Relaxed structures from a DFT study of an As dangling bond (backed by one Al, one Ga and one In) near the interface of Al2O3 on As-terminated In0.5Ga0.5As(001)

They can include metastable forms and reference structures, such as a clean host or a free molecule. Learned potentials proposed many of the starting structures, and made any amorphous part.

A periodic cell (Al116As112Ga48H7In48O162, charge +1), relaxed in HSE06:
493
Lattice="11.849 11.7451 0 -11.849 11.7451 0 -0.5169 -0.4714 31.2563" pbc="T T T"
As 3.686 3.877 0.178
As 0.914 12.452 0.23
As 7.917 13.813 0.193
As 4.14 16.469 0.188
As -3.696 7.774 0.273
As -3.912 13.776 0.254
H 5.238 17.516 0.337
As -3.704 19.505 0.254
As -1.175 4.878 0.387
As -9.76 13.675 0.383
As -1.161 16.64 0.432
As 0.752 6.484 0.488
As 0.697 18.307 0.516
As 3.474 9.369 0.627
As -8.371 9.553 0.615
As -2.192 9.712 0.644
As 9.613 9.709 0.611
In 5.804 8.726 1.519
In -6.04 8.779 1.489
In -0.025 14.509 1.542
Ga 2.678 11.498 1.596
In -0.066 2.929 1.724
Ga -8.842 11.71 1.716
Ga 8.498 11.754 1.689
In -6.085 14.713 1.716
In 5.75 14.707 1.657
Ga -3.297 11.763 1.761
Ga 2.696 5.545 1.86
Ga -2.819 5.974 1.866
In -0.083 8.612 1.851
Ga 2.634 17.498 1.9
Ga -2.804 17.724 1.892
In -0.116 20.424 1.886
As 4.142 13.087 2.995
As -4.447 4.446 3.086
As 4.238 7.117 3.082
As -1.721 13.145 3.11
As 10.112 13.109 3.057
As -4.414 16.187 3.114
As 4.212 19.002 3.116
As -4.567 10.171 3.201
As 7.26 10.185 3.179
As -10.401 10.309 3.184
As 1.436 10.139 3.289
As -7.507 13.113 3.255
As 1.442 15.875 3.274
As 1.445 4.176 3.44
As -1.654 7.319 3.499
As -1.658 19.099 3.516
Ga 2.847 8.607 4.619
In 5.68 11.688 4.62
Ga -3.095 14.595 4.587
Ga 8.724 14.614 4.552
Ga 2.837 20.483 4.601
In 5.762 5.738 4.684
In -0.215 11.629 4.662
In 11.637 11.657 4.674
Ga 2.882 14.497 4.672
In 5.739 17.527 4.656
Ga -3.154 8.77 4.762
Ga 8.674 8.793 4.769
In -6.032 11.625 4.787
Ga -8.949 14.494 4.779
In -0.085 17.424 4.755
In -0.116 5.726 4.851
As 7.359 13.126 6.046
As 4.162 10.148 6.098
As -4.425 13.144 6.147
As 1.461 13.052 6.115
As 4.211 16.001 6.131
As 1.496 18.996 6.111
As -1.801 4.249 6.164
As 4.234 4.256 6.205
As -4.53 7.246 6.153
As 1.511 7.226 6.199
As -7.692 10.164 6.162
As -1.766 10.207 6.204
As 10.076 10.226 6.191
As -10.403 13.052 6.168
As -1.772 16.018 6.154
As -4.531 18.997 6.156
In -0.149 2.806 7.615
Ga 2.838 5.734 7.643
Ga -3.156 5.768 7.617
In -0.142 8.697 7.627
In 5.75 8.73 7.634
Ga 2.802 11.591 7.613
Ga 8.702 11.694 7.608
In -0.129 14.544 7.585
In 5.802 14.552 7.615
Ga -3.136 17.527 7.611
Ga 2.83 17.498 7.578
In -0.146 20.432 7.595
In -6.098 8.705 7.652
Ga -9.052 11.6 7.663
Ga -3.101 11.678 7.654
In -6.033 14.542 7.674
As 1.444 16.046 9.044
As -4.5 4.301 9.102
As 1.437 4.287 9.081
As -1.767 7.227 9.08
As 4.182 7.216 9.085
As -10.42 10.134 9.112
As -4.483 10.193 9.088
As 1.449 10.15 9.111
As 7.362 10.204 9.077
As -7.664 13.076 9.114
As -1.717 13.113 9.094
As 4.189 13.075 9.071
As 10.09 13.106 9.08
As -4.475 16.064 9.113
As 4.164 18.942 9.076
As -1.763 18.987 9.077
Ga -3.105 2.836 10.542
In -0.198 5.726 10.549
Ga -3.083 14.589 10.542
Ga 2.815 14.575 10.519
In -0.19 17.471 10.53
In -0.172 -0.117 10.554
Ga 2.808 2.825 10.552
In -6.125 5.746 10.581
In 5.741 5.761 10.586
Ga 2.806 8.643 10.563
Ga -3.124 8.722 10.566
Ga 8.725 8.736 10.562
In -6.059 11.625 10.606
In -0.145 11.634 10.569
In 5.783 11.636 10.592
Ga 2.796 20.377 10.559
As -4.52 7.235 12.005
As 1.394 7.181 12.008
As -7.639 10.072 11.994
As 4.219 10.083 11.998
As -1.737 10.184 12.046
As -10.445 13.141 11.996
As -4.451 13.162 12.02
As 1.428 13.154 11.996
As 7.385 13.158 12.027
As 1.388 18.92 12.01
As -4.514 18.998 12.014
As -1.743 4.232 12.053
As 4.16 4.271 12.064
As 10.104 10.188 12.054
As -1.73 15.989 12.053
As 4.151 16.004 12.063
Ga -9.033 11.605 13.312
Ga 2.828 11.614 13.32
Ga -3.173 5.722 13.416
Ga -3.162 17.481 13.416
Ga 2.703 5.692 13.502
In -0.16 8.667 13.503
Ga -3.061 11.74 13.492
Ga 8.78 11.741 13.503
In -6.025 14.598 13.549
Ga 2.695 17.428 13.502
In -0.162 20.414 13.505
In -0.146 2.805 13.607
In -6.073 8.652 13.584
In 5.78 8.665 13.599
In -0.132 14.559 13.599
In 5.811 14.593 13.558
As -10.399 10.258 14.82
As 1.452 10.258 14.815
As -7.68 13.012 14.79
As 4.169 13.01 14.816
As -1.847 7.155 14.868
As 4.038 7.151 14.945
As -4.421 10.274 14.886
As 7.428 10.282 14.91
As -1.848 18.911 14.88
As 4.036 18.891 14.934
As 1.414 4.257 15.142
As -4.522 4.425 15.056
As -1.684 13.105 15.137
As -4.515 16.179 15.052
As -1.696 1.357 15.153
As 1.411 16.001 15.155
Ga -3.042 8.787 16.302
Ga 8.81 8.796 16.327
Ga -8.98 8.874 16.291
Ga 2.867 8.884 16.299
In -6.206 11.547 16.357
In 5.655 11.563 16.39
Ga -9.038 14.283 16.416
Ga 2.803 14.281 16.436
Ga -3.132 2.948 16.477
In -0.296 5.8 16.481
Ga -3.116 14.699 16.457
In -0.3 17.55 16.488
In 5.537 5.736 16.573
In -11.909 11.526 16.608
In -0.061 11.525 16.597
In 5.527 17.476 16.565
As -5.247 7.977 17.504
As 0.753 8.003 17.499
As 6.598 7.985 17.521
As 0.766 19.745 17.496
H -3.396 12.083 17.711
As -4.507 13.118 17.729
H 8.447 12.102 17.765
As -9.695 12.327 17.778
As 2.14 12.316 17.794
As 7.333 13.134 17.783
As -7.249 15.265 17.76
As 4.592 15.277 17.767
As -1.192 9.487 17.904
As -7.128 9.603 17.867
As 4.712 9.611 17.88
As -1.174 21.23 17.927
As -1.834 4.514 18.236
As -1.84 16.276 18.257
H 1.093 19.452 18.945
H 1.067 7.713 18.952
Al 3.022 3.947 19.431
Al 3.019 15.681 19.448
O 1.417 4.64 19.749
O 9.593 11.472 19.75
O -4.939 5.884 19.81
O -2.237 11.514 19.759
O 1.425 16.411 19.761
O -4.962 17.638 19.835
O -0.012 1.933 19.94
Al -0.159 3.722 19.855
Al -4.913 7.829 19.898
Al 6.914 7.834 19.917
Al -0.152 15.521 19.882
Al -3.181 5.716 19.96
O -0.002 13.731 19.953
Al -3.209 17.455 19.99
Al -10.274 12.795 20.067
Al 1.554 12.781 20.086
Al -4.389 13.488 20.147
O -4.899 9.6 20.184
O 6.932 9.601 20.212
Al 7.449 13.484 20.218
O -7.326 12.095 20.294
O -3.073 7.489 20.43
O 4.486 12.083 20.358
Al -1.463 12.854 20.438
O -3.075 19.227 20.412
Al -1.446 1.015 20.498
O -2.716 2.293 20.544
Al -3.524 10.663 20.487
Al 8.314 10.662 20.535
O -2.739 14.118 20.498
O 3.831 5.157 20.552
Al -6.228 10.809 20.581
Al 5.602 10.802 20.612
O 3.831 16.889 20.578
Al -7.33 13.701 20.749
O -9.088 14.242 20.666
O 2.736 14.231 20.655
O -5.733 14.532 20.71
O 6.069 14.517 20.742
Al -6.355 5.722 20.842
Al 4.475 13.691 20.808
Al 5.483 5.73 20.882
O -4.724 11.909 20.902
O 7.1 11.899 20.945
Al 2.141 5.826 21.039
Al 2.142 17.572 21.046
O -6.378 7.489 21.059
O 5.448 7.496 21.09
O -10.712 11.643 21.285
O 1.043 11.598 21.268
O 2.62 7.51 21.407
O 2.648 19.262 21.363
O -0.684 3.814 21.585
O -3.064 4.92 21.564
O 0.401 6.332 21.604
O -0.688 15.613 21.62
O -3.106 16.702 21.625
O 0.392 18.142 21.58
Al -2.013 19.997 21.663
Al -2.088 8.255 21.754
O -0.314 20.661 21.814
O -0.361 8.817 21.876
O -2.742 9.92 21.908
O 9.118 9.869 21.896
Al -2.494 3.287 22.026
Al -7.683 8.305 21.959
Al 4.134 8.302 22.003
O -7.108 10.021 21.984
O 4.717 10.022 22.018
Al -2.521 15.064 22.027
O -1.404 12.607 22.244
O -1.324 0.683 22.279
Al 0.606 10.341 22.347
Al 1.092 19.636 22.296
O -5.593 5.112 22.377
Al 1.056 7.797 22.404
Al -11.214 10.425 22.368
O -5.601 16.845 22.408
O 2.035 4.748 22.495
O -7.409 14.362 22.493
O 4.382 14.41 22.532
Al -5.648 15.043 22.468
Al 6.159 15.058 22.493
O 1.976 16.527 22.523
Al 0.23 4.917 22.62
Al 2.736 3.166 22.68
O -4.033 14.252 22.68
O 7.785 14.296 22.65
Al 0.178 16.775 22.658
Al 2.691 14.962 22.774
Al -3.914 5.775 22.878
Al -3.932 17.646 22.932
O -2.76 7.157 23.028
O -9.897 9.422 22.964
O 1.879 9.361 23.039
Al -2.101 11.1 23.04
O -2.55 18.907 22.994
Al 9.737 10.836 23.241
Al -0.405 1.802 23.318
O 1.246 2.447 23.265
Al -0.436 13.657 23.316
O 1.232 14.164 23.3
Al -7.067 10.944 23.564
Al 4.777 10.986 23.572
O -1.721 2.94 23.679
O -7.735 7.701 23.669
O 4.093 7.702 23.705
O -0.529 10.728 23.747
O -5.965 12.443 23.74
O -1.74 14.796 23.694
O 5.88 12.529 23.759
O -0.437 22.431 23.858
O -3.384 11.697 24.044
O 8.47 11.772 24.022
Al -4.398 13.176 24.047
Al 7.477 13.23 24.017
O 1.239 19.102 23.998
O 1.244 7.238 24.1
O -8.331 12.219 24.119
O 3.531 12.25 24.127
O 7.081 7.102 24.168
O -3.502 4.763 24.319
O -0.391 5.13 24.285
O -5.724 14.849 24.319
O 6.084 14.968 24.339
O -5.741 9.945 24.353
O 6.114 10.034 24.366
Al -7.219 13.634 24.42
Al 4.611 13.704 24.45
O -3.552 16.622 24.423
O -0.438 16.999 24.356
O -4.871 6.727 24.485
Al -9.22 8.549 24.46
O 9.046 9.455 24.517
O 3.244 3.26 24.591
Al 2.565 8.529 24.552
O 3.149 15.002 24.64
Al -3.067 19.482 24.605
Al 5.398 7.167 24.747
Al -3.137 7.516 24.756
O -2.91 9.202 24.76
O -8.104 9.949 24.824
O 3.745 9.941 24.828
Al -1.878 4.274 24.885
Al -6.583 7.128 24.861
Al 7.698 10.451 24.95
O -0.059 13.078 24.944
Al -1.899 16.057 24.93
O 0.072 1.322 24.96
Al -4.143 10.334 24.955
Al -5.214 4.798 25.06
Al -5.172 16.316 25.125
Al 1.562 2.37 25.155
O 5.142 5.461 25.213
Al 1.487 14.053 25.222
Al 0.852 5.98 25.317
Al -0.187 11.403 25.35
O 4.918 17.192 25.317
Al 0.694 18.076 25.292
Al -11.983 11.423 25.447
Al -8.869 11.383 25.693
Al 2.994 11.402 25.656
Al 3.634 4.599 25.75
O -3.978 13.382 25.834
O 7.869 13.436 25.795
Al 3.442 16.313 25.831
O 2.527 5.892 25.93
O 1.305 10.693 25.894
O -2.246 6.722 25.994
Al -6.547 9.833 25.982
Al 5.299 9.813 25.971
O 2.215 17.51 25.99
O -2.351 18.806 25.995
O 1.012 3.72 26.148
O -10.557 10.605 26.075
O -6.905 13.647 26.24
O 2.414 19.999 26.209
O -6.549 8.082 26.348
O 5.315 8.051 26.295
O 2.231 8.42 26.315
O -9.413 12.999 26.255
O 2.428 12.974 26.3
O 4.884 13.764 26.271
O 0.874 15.247 26.296
O -1.974 3.444 26.441
O -1.538 11.766 26.479
O 10.34 11.867 26.509
O -2.039 15.189 26.462
Al -2.374 1.69 26.609
O 7.109 10.175 26.58
O -4.813 10.282 26.589
Al -2.346 13.383 26.612
O -5.037 4.186 26.707
Al 6.515 14.171 26.682
Al -5.32 14.042 26.8
O -5.1 15.816 26.791
O 0.209 18.972 26.762
O 0.333 6.634 26.903
O -7.475 11.072 26.866
O 4.411 11.083 26.85
Al 1.006 20.784 27.033
Al -1.234 7.461 27.21
O -0.727 9.181 27.229
Al 1.108 9.517 27.323
O 3.607 3.844 27.375
Al -1.546 19.532 27.37
O -0.753 21.177 27.433
Al 2.164 6.965 27.452
Al 3.441 13.737 27.55
Al -8.344 13.774 27.466
O 3.392 15.571 27.501
Al 2.155 18.59 27.518
Al 1.068 3.683 27.893
Al 5.181 7.581 28.031
Al -1.264 10.757 27.96
Al 1.056 15.365 27.999
Al -6.688 7.619 28.077
Al 10.642 11.032 28.107
Al -4.2 10.018 28.228
Al 7.718 9.978 28.226
O 3.832 18.191 28.249
Al -2.173 3.723 28.283
Al -5.083 4.878 28.32
O 3.829 6.481 28.276
O 6.842 13.747 28.338
Al -2.208 15.418 28.311
O -3.29 20.163 28.287
O -2.54 1.962 28.371
O 6.594 6.58 28.434
O -3.489 8.462 28.353
O 0.425 11.053 28.371
O -2.542 13.652 28.369
Al -5.155 16.563 28.395
O 1.889 2.224 28.492
O -5.301 6.595 28.481
O -5.019 13.819 28.495
O -0.506 4.12 28.637
O 1.758 8.4 28.645
Al -7.148 11.213 28.621
Al 4.73 11.176 28.613
O 1.816 13.83 28.647
O 1.493 17.131 28.603
O 1.766 20.142 28.559
O 1.711 5.235 28.688
O -2.838 11.1 28.692
O 8.987 11.134 28.702
O -0.552 15.776 28.74
O -3.388 4.935 28.755
O -1.495 6.763 28.841
O 4.68 9.118 28.757
O -7.222 9.157 28.788
O -3.44 16.615 28.797
O -1.534 18.447 28.817
Al 3.577 4.806 28.922
O -11.732 11.663 28.921
O 4.421 13.042 28.898
O -7.436 13.071 28.866
O 6.524 11.11 28.976
O -5.346 11.175 28.993
Al 3.735 16.561 28.986
Al -3.406 6.88 29.104
O 2.947 10.997 29.141
O -8.963 11.087 29.116
Al 7.929 12.546 29.14
Al -3.424 18.544 29.104
Al -3.913 12.537 29.206
O 5.447 15.811 29.171
Al -0.077 5.726 29.341
Al 1.513 12.148 29.332
Al -10.245 12.385 29.333
O -6.512 15.892 29.335
Al -0.176 17.421 29.402
Al -8.9 9.337 29.494
Al 3.039 9.243 29.559
Al 5.66 14.055 29.641
Al -6.289 14.095 29.763
H -2.331 21.192 30.437
H -2.34 9.466 30.46

A periodic cell (Al116As112Ga48H7In48O162, net moment 1 μB), relaxed in HSE06:
493
Lattice="11.849 11.7451 0 -11.849 11.7451 0 -0.5169 -0.4714 31.2563" pbc="T T T"
As 3.66 4.082 0.009
As 0.94 12.479 0.226
As 7.939 13.798 0.242
As 4.156 16.467 0.196
As -3.711 7.738 0.272
As -10.178 13.19 0.346
As -3.906 13.781 0.261
As -3.716 19.468 0.27
As -1.216 4.834 0.378
As -1.186 16.586 0.399
H 5.256 17.503 0.377
As 0.685 6.47 0.464
As 0.681 18.248 0.488
As -8.343 9.425 0.64
As 3.48 9.368 0.633
As -2.225 9.69 0.646
As 9.598 9.677 0.642
In -6.022 8.722 1.54
In 5.799 8.683 1.53
Ga 2.674 11.485 1.603
In -0.045 14.498 1.557
In -6.203 14.822 1.567
In -0.131 2.853 1.695
Ga -8.986 11.546 1.709
Ga 8.489 11.724 1.728
Ga -3.325 11.755 1.743
In 5.727 14.7 1.673
Ga 2.701 5.574 1.751
In -0.118 8.587 1.85
Ga -2.834 5.942 1.869
Ga 2.635 17.463 1.898
Ga -2.83 17.671 1.878
In -0.139 20.35 1.877
As 4.131 13.068 3.011
As -4.458 4.415 3.108
As 4.203 7.114 3.086
As -7.591 13.114 3.099
As -1.742 13.121 3.108
As 10.076 13.082 3.108
As -4.463 16.142 3.076
As -4.578 10.169 3.21
As 7.238 10.153 3.196
As 4.201 18.954 3.156
As 1.411 21.93 3.243
As 1.449 4.151 3.331
As 1.411 10.119 3.28
As 1.427 15.859 3.285
As -1.676 7.291 3.505
As -1.686 19.042 3.512
Ga 2.829 8.594 4.615
In 5.665 11.663 4.632
Ga -3.141 14.571 4.564
Ga 8.699 14.583 4.582
Ga 2.822 20.415 4.648
In 5.739 5.713 4.657
In -0.237 11.606 4.656
In 11.62 11.617 4.679
In -6.116 11.664 4.693
Ga -8.976 14.467 4.698
Ga 2.863 14.476 4.681
In 5.727 17.483 4.681
In -0.104 5.668 4.792
Ga -3.173 8.753 4.763
Ga 8.66 8.756 4.766
In -0.108 17.393 4.766
As 4.136 10.133 6.107
As -7.703 10.164 6.139
As -10.413 13.037 6.139
As 1.436 13.029 6.119
As -4.477 13.116 6.113
As 7.332 13.099 6.072
As -1.809 15.985 6.146
As 1.47 18.947 6.147
As -1.804 4.238 6.155
As 4.199 4.223 6.165
As -4.547 7.227 6.158
As 1.483 7.193 6.175
As -1.785 10.187 6.205
As 10.055 10.189 6.2
As 4.19 15.968 6.156
As -4.557 18.965 6.15
In -0.161 2.781 7.597
Ga 2.818 5.705 7.615
Ga -3.163 5.752 7.611
In -6.118 8.703 7.636
In -0.16 8.666 7.612
In 5.729 8.704 7.626
Ga -9.07 11.586 7.644
Ga 2.779 11.573 7.618
Ga -3.142 11.66 7.63
Ga 8.684 11.663 7.614
In -6.066 14.526 7.647
In -0.159 14.523 7.579
In 5.779 14.524 7.636
Ga -3.162 17.5 7.605
Ga 2.809 17.463 7.602
In -0.168 20.406 7.608
As -4.512 4.287 9.101
As 1.419 4.265 9.071
As -1.784 7.212 9.083
As 4.155 7.19 9.074
As -10.434 10.121 9.107
As 1.423 10.124 9.107
As -4.506 10.177 9.087
As 7.338 10.177 9.081
As -7.684 13.06 9.105
As -1.753 13.091 9.082
As 4.162 13.052 9.088
As 10.077 13.088 9.074
As -4.506 16.037 9.104
As 1.416 16.014 9.056
As 4.149 18.934 9.072
As -1.789 18.959 9.083
In -0.186 -0.132 10.549
Ga -3.118 2.821 10.536
Ga 2.79 2.808 10.544
In -0.211 5.706 10.542
Ga -3.111 14.569 10.535
Ga 2.79 14.552 10.53
In -0.212 17.451 10.536
In 5.716 5.741 10.577
Ga 2.784 8.621 10.556
Ga -3.143 8.709 10.563
Ga 8.703 8.712 10.563
In -6.081 11.612 10.601
In -0.174 11.614 10.555
In 5.764 11.613 10.595
In 5.711 17.482 10.575
Ga 2.78 20.365 10.556
As -4.539 7.225 12.009
As 1.373 7.163 12.01
As -7.657 10.061 11.997
As 4.194 10.063 11.999
As -1.759 10.171 12.047
As 10.086 10.172 12.049
As -10.461 13.126 11.996
As -4.474 13.145 12.022
As 1.397 13.131 11.997
As 7.369 13.143 12.023
As 1.37 18.907 12.008
As -4.538 18.974 12.012
As -1.759 4.219 12.053
As 4.138 4.253 12.062
As -1.756 15.967 12.054
As 4.134 15.994 12.058
Ga -9.049 11.595 13.318
Ga 2.804 11.597 13.319
Ga -3.188 5.714 13.416
Ga -3.184 17.462 13.416
Ga 2.683 5.675 13.502
In -0.178 8.656 13.501
Ga -3.08 11.727 13.495
Ga 8.765 11.728 13.498
In -6.048 14.585 13.549
Ga 2.681 17.417 13.5
In -0.18 20.401 13.501
In -0.16 2.793 13.604
In -6.09 8.645 13.59
In 5.76 8.647 13.594
In -0.156 14.541 13.602
In 5.797 14.584 13.55
As -10.42 10.246 14.822
As 1.43 10.247 14.821
As -7.699 13.003 14.801
As 4.151 13.002 14.807
As -1.867 7.15 14.872
As 4.02 7.135 14.942
As -4.439 10.267 14.896
As 7.41 10.268 14.901
As -1.866 18.896 14.875
As 4.019 18.878 14.939
As -1.71 1.345 15.15
As 1.392 4.245 15.148
As -4.538 4.415 15.056
As -1.706 13.09 15.147
As -4.535 16.162 15.055
As 1.392 15.99 15.15
Ga -3.06 8.78 16.315
Ga 8.79 8.782 16.319
Ga -8.998 8.868 16.291
Ga 2.852 8.87 16.293
In -6.217 11.549 16.372
In 5.633 11.548 16.379
Ga -9.059 14.275 16.427
Ga 2.788 14.273 16.431
Ga -3.143 2.938 16.472
In -0.319 5.793 16.484
Ga -3.14 14.684 16.47
In -0.319 17.538 16.486
In 5.522 5.726 16.573
In -11.927 11.517 16.613
In -0.077 11.516 16.612
In 5.518 17.47 16.571
As -5.27 7.978 17.513
As 0.743 7.99 17.5
As 6.581 7.979 17.517
As 0.744 19.735 17.499
H -3.415 12.08 17.733
H 8.436 12.08 17.741
As -9.717 12.32 17.788
As 2.13 12.316 17.794
As -4.524 13.115 17.761
As 7.325 13.114 17.768
As -7.271 15.266 17.767
As 4.576 15.267 17.769
As -1.201 9.474 17.918
As -7.156 9.601 17.868
As 4.693 9.6 17.872
As -1.199 21.219 17.923
As -1.855 4.514 18.25
As -1.855 16.26 18.253
H 1.065 19.439 18.949
H 1.062 7.695 18.95
Al 3.012 3.959 19.445
Al 3.01 15.701 19.449
O -2.252 11.514 19.742
O 1.41 4.665 19.754
O -4.967 5.906 19.83
O 9.599 11.507 19.751
O 1.41 16.41 19.76
O -4.966 17.651 19.832
Al -0.163 3.746 19.866
Al -4.932 7.85 19.908
Al 6.917 7.848 19.913
Al -0.163 15.492 19.869
O -0.003 1.959 19.969
Al -3.212 5.72 19.976
O -0.004 13.704 19.973
Al -3.211 17.463 19.984
Al -10.277 12.797 20.083
Al 1.566 12.79 20.091
O -4.908 9.62 20.193
O 6.943 9.618 20.202
Al -4.382 13.491 20.187
Al 7.465 13.488 20.196
O -7.331 12.106 20.315
O 4.517 12.097 20.32
O -3.074 7.493 20.401
O -3.073 19.237 20.407
Al -1.447 1.05 20.506
O -2.715 2.334 20.525
Al -3.521 10.679 20.517
Al 8.329 10.676 20.528
Al -1.452 12.801 20.505
O -2.717 14.087 20.523
O 3.823 5.171 20.565
Al -6.228 10.825 20.612
Al 5.622 10.821 20.624
O 3.822 16.915 20.566
O 2.747 14.245 20.665
O -9.097 14.251 20.666
O -5.743 14.544 20.709
O 6.097 14.538 20.71
Al -7.34 13.717 20.759
Al 4.501 13.708 20.762
Al -6.372 5.752 20.876
Al 5.479 5.753 20.88
O -4.73 11.916 20.941
Al 2.131 5.848 21.044
O 7.119 11.914 20.951
Al 2.132 17.59 21.049
O -6.397 7.517 21.088
O 5.453 7.517 21.09
O -10.714 11.622 21.283
O 1.128 11.616 21.294
O 2.633 7.524 21.417
O 2.632 19.271 21.411
O -0.702 3.865 21.591
O -3.106 4.962 21.603
O 0.391 6.39 21.594
O -0.701 15.614 21.593
O -3.103 16.71 21.613
O 0.393 18.135 21.606
Al -2.015 8.256 21.666
Al -2.012 19.999 21.669
O -0.315 8.882 21.863
O -2.717 9.888 21.879
O 9.134 9.883 21.889
O -0.313 20.638 21.859
Al -2.515 3.326 22.014
Al -7.707 8.323 22.007
Al 4.144 8.316 22.017
O -7.12 10.041 22.008
O 4.73 10.036 22.018
Al -2.511 15.071 22.019
O -1.341 0.738 22.284
O -1.356 12.492 22.282
O -5.608 5.126 22.403
Al 1.079 7.843 22.407
Al -11.206 10.405 22.374
Al 0.638 10.393 22.383
O -5.602 16.878 22.406
Al 1.079 19.599 22.393
O 1.987 4.765 22.494
O -7.423 14.405 22.497
O 4.418 14.395 22.5
Al -5.66 15.078 22.46
Al 6.179 15.072 22.46
O 1.992 16.508 22.502
Al 0.189 4.993 22.624
O 7.793 14.295 22.644
Al 0.193 16.732 22.633
Al 2.722 3.202 22.711
O -4.048 14.299 22.652
Al 2.715 14.939 22.722
Al -3.927 5.896 22.919
Al -3.922 17.645 22.93
O -2.587 7.174 22.985
O -9.93 9.398 23.04
O -2.57 18.916 22.992
O 1.911 9.384 23.057
Al -2.125 10.863 23.228
Al 9.738 10.851 23.237
Al -0.429 1.854 23.325
O 1.249 2.43 23.29
Al -0.431 13.59 23.331
O 1.242 14.172 23.296
Al -7.06 10.981 23.572
Al 4.788 10.97 23.585
O -1.752 2.994 23.667
O -7.75 7.724 23.713
O 4.109 7.717 23.721
O -1.741 14.747 23.673
O -0.452 10.737 23.828
O -5.958 12.492 23.759
O 5.891 12.484 23.759
O -0.432 22.487 23.839
O -3.384 11.785 24.027
O 8.469 11.771 24.02
Al -4.388 13.244 24.034
Al 7.468 13.229 24.017
O 1.252 7.253 24.093
O -8.31 12.259 24.098
O 3.537 12.251 24.116
O 1.24 19.034 24.089
O -4.772 7.045 24.23
O -4.754 18.805 24.235
O -0.416 5.167 24.304
O -5.719 14.895 24.311
O 6.12 14.892 24.312
O -0.402 16.916 24.32
O -3.536 4.853 24.38
O -5.731 10.004 24.362
O 6.124 9.998 24.373
Al -7.213 13.692 24.428
Al 4.634 13.68 24.432
O -3.528 16.604 24.396
O -2.821 9.448 24.513
O 9.048 9.447 24.526
O 3.234 3.316 24.598
Al -3.062 7.726 24.617
Al 2.577 8.542 24.572
Al -9.27 8.56 24.557
O 3.224 15.038 24.604
Al -3.042 19.469 24.625
Al -6.466 7.177 24.778
Al 5.398 7.18 24.787
O -8.101 9.97 24.845
Al -1.893 4.285 24.886
O 3.759 9.958 24.853
Al -1.884 16.029 24.898
O -0.016 1.424 25.006
Al 7.701 10.449 24.955
Al -4.156 10.459 24.951
O -0.015 13.145 25.003
Al -5.175 4.633 25.094
Al -5.161 16.366 25.116
Al 1.539 2.425 25.175
Al 1.535 14.135 25.195
O 5.129 5.475 25.262
Al 0.846 6.016 25.33
O 5.104 17.217 25.254
Al 0.823 17.822 25.324
Al -11.966 11.488 25.407
Al -0.13 11.466 25.405
Al 3.017 11.441 25.668
Al -8.827 11.46 25.658
Al 3.617 4.619 25.811
O -3.972 13.41 25.836
O 7.894 13.409 25.811
Al 3.592 16.351 25.799
O 2.517 5.922 25.949
O 1.351 10.742 25.946
O 2.484 17.651 25.941
O -2.304 6.994 25.958
Al -6.54 9.843 25.98
Al 5.309 9.835 25.993
O -10.498 10.782 26.011
O -2.27 18.742 25.963
O 1.004 3.763 26.174
O -9.376 13.075 26.227
O 0.998 15.437 26.223
O -6.532 8.084 26.305
O 5.323 8.078 26.322
O 2.223 8.434 26.328
O 2.461 13.046 26.271
O -6.911 13.741 26.254
O 4.936 13.721 26.256
O 2.216 20.189 26.314
O -1.987 3.452 26.439
O -1.989 15.193 26.446
O -1.524 11.801 26.489
O 10.339 11.805 26.493
Al -2.331 1.673 26.605
O 7.105 10.243 26.592
O -4.756 10.251 26.584
Al -2.343 13.41 26.616
O 6.816 15.844 26.743
O -7.427 11.127 26.847
Al -5.306 14.084 26.798
Al 6.549 14.084 26.753
O -5.039 15.845 26.77
O 0.296 6.69 26.885
O 4.417 11.111 26.868
O 0.306 18.451 26.908
Al -1.247 7.541 27.212
Al -1.25 19.298 27.244
O -0.711 9.246 27.259
Al 1.131 9.547 27.343
O -0.692 21.001 27.278
O 3.507 15.596 27.444
Al 1.142 21.292 27.359
O 3.503 3.871 27.459
Al 2.155 6.969 27.489
Al -8.357 13.804 27.501
Al 3.495 13.776 27.526
Al 2.153 18.728 27.468
Al 1.12 3.703 27.927
Al -6.637 7.616 28.04
Al -1.236 10.819 27.989
Al 10.611 10.824 27.989
Al 1.11 15.399 27.962
Al 5.202 7.605 28.059
O 3.835 18.274 28.249
Al -2.154 3.713 28.296
Al -5.091 4.841 28.342
O 3.839 6.517 28.297
Al -4.179 10.04 28.252
Al 7.681 10.016 28.255
Al -2.162 15.458 28.301
O -2.482 1.94 28.37
O -5.263 6.573 28.422
O 6.601 6.586 28.431
O -3.497 8.485 28.407
O 8.411 8.474 28.391
O 0.451 11.117 28.381
O -2.503 13.692 28.375
O 6.889 13.774 28.42
Al -5.098 16.591 28.372
O 1.804 2.127 28.496
O -11.441 11.13 28.498
O -4.989 13.809 28.476
O -0.49 4.117 28.643
Al -7.102 11.243 28.607
Al 4.745 11.213 28.632
O 1.848 13.869 28.602
O 1.666 5.334 28.665
O 1.77 8.442 28.662
O -2.817 11.133 28.704
O 9.037 11.121 28.712
O -0.494 15.846 28.664
O 1.688 17.027 28.697
O 1.789 20.188 28.664
O -3.385 4.913 28.751
O -1.52 6.77 28.807
O -7.139 9.161 28.759
O 4.706 9.159 28.773
O -3.383 16.664 28.76
O -1.501 18.502 28.829
O -7.425 13.089 28.867
O 4.446 13.078 28.892
Al 3.624 4.868 29.043
O -5.32 11.2 28.988
O 6.54 11.176 29.001
Al 3.616 16.633 28.962
Al -3.418 6.87 29.083
O -8.886 11.033 29.113
Al -3.407 18.605 29.089
O 2.972 11.033 29.167
Al -3.878 12.571 29.22
Al 7.98 12.553 29.191
O 5.422 15.839 29.206
Al -0.087 5.75 29.305
Al -10.266 12.235 29.27
Al 1.548 12.196 29.338
O -6.433 15.882 29.268
Al -0.084 17.469 29.335
Al -8.77 9.287 29.567
Al 3.061 9.272 29.575
Al -6.257 14.121 29.74
Al 5.656 14.097 29.687
H -2.358 9.432 30.464
H -2.365 21.17 30.464
